Relaxed structures: P21/c Ba3P14(10-1) on P63/mmc BaAgSb(10-12)

1 cell of Ba3P14(10-1) on 2 of BaAgSb(10-12), with [101] along [1-210]; the film is strained by −3.0% and −4.1% in the plane and +3.2% along its normal. The learned potential PET-MAD placed the film on the substrate, for up to three pairs of terminations. DFT then relaxed up to 6 Å on each side of the interface, with the rest of the substrate held and the rest of the film rigid, and the same atoms of each slab alone.

The strained slab of P21/c Ba3P14(10-1) alone (18 Ba and 84 P atoms), relaxed in r2SCAN+rVV10:
102
Lattice="9.6881 0 0 0 12.4575 0 0 0 35.84" pbc="T T F"
P 5.501 5.872 6.693
P 4.681 7.857 7.084
Ba 8.501 6.595 7.93
P 2.871 7.502 8.259
P 5.392 5.107 8.691
P 6.032 8.532 8.677
P 8.797 3.263 8.987
P 1.188 4.036 9.275
P 3.708 6.144 9.693
Ba 7.464 11.236 9.749
P 5.873 6.877 10.095
P 0.751 10.393 10.064
P 8.646 1.577 10.293
P 9.197 4.983 10.452
P 2.106 2.633 10.614
P 9.527 8.466 10.561
Ba 3.747 9.26 10.964
Ba 6.146 3.237 11.453
P 7.759 8.883 11.816
P 0.371 2.173 11.856
P 1.193 7.752 12.106
P 0.731 11.211 12.071
P 3.958 0.526 12.276
P 9.127 4.101 12.396
P 6.077 12.199 12.567
Ba 2.528 4.971 12.798
P 8.724 10.255 13.183
P 1.151 9.459 13.43
P 5.64 5.742 13.491
P 4.374 11.193 13.587
P 3.884 2.19 13.67
P 4.727 7.682 13.88
P 6.994 1.073 13.972
Ba 8.665 6.864 14.311
Ba 1.295 0.63 14.79
P 2.966 7.291 15.127
P 5.229 1.455 15.217
P 6.073 8.423 15.424
P 5.582 4.973 15.502
P 4.316 11.961 15.598
P 8.824 3.179 15.666
P 1.268 3.942 15.927
Ba 7.415 11.193 16.237
P 3.891 5.97 16.553
P 6.02 6.753 16.797
P 0.828 10.418 16.866
P 8.749 1.51 17.038
P 9.265 4.954 16.967
P 9.603 8.469 17.258
P 2.18 2.619 17.355
Ba 3.85 9.287 17.68
Ba 6.165 3.071 18.164
P 7.835 8.858 18.496
P 0.408 2.235 18.587
P 1.257 7.737 18.809
P 0.762 11.185 18.875
P 3.999 0.525 19.039
P 9.195 4.189 18.976
P 6.125 12.215 19.287
Ba 2.598 4.964 19.604
P 8.749 10.194 19.913
P 5.694 5.734 20.238
P 1.182 9.407 20.181
P 4.436 11.204 20.331
P 3.934 2.19 20.415
P 4.777 7.682 20.625
P 7.044 1.073 20.717
Ba 8.715 6.864 21.056
Ba 1.345 0.63 21.535
P 3.016 7.291 21.872
P 5.279 1.455 21.962
P 5.631 4.973 22.248
P 6.123 8.423 22.169
P 4.368 11.971 22.344
P 8.874 3.179 22.412
P 1.294 3.987 22.647
Ba 7.478 11.201 23.01
P 3.94 5.973 23.288
P 0.877 10.322 23.428
P 6.065 6.752 23.562
P 8.835 1.504 23.77
P 9.286 4.952 23.753
P 2.273 2.647 24.038
P 9.614 8.417 23.997
Ba 3.886 9.455 24.37
Ba 6.265 3.03 24.862
P 7.889 8.911 25.239
P 0.509 2.236 25.294
P 0.844 11.206 25.373
P 1.357 7.822 25.529
P 4.158 0.613 25.738
P 9.273 4.167 25.766
Ba 2.556 5.029 26.088
P 6.304 12.367 26.129
P 8.857 10.303 26.561
P 1.234 9.51 26.836
P 3.957 2.284 27.131
P 4.607 11.333 27.141
P 7.133 1.268 27.57
Ba 1.449 0.347 27.934
P 5.311 1.629 28.73
P 4.487 12.097 29.134
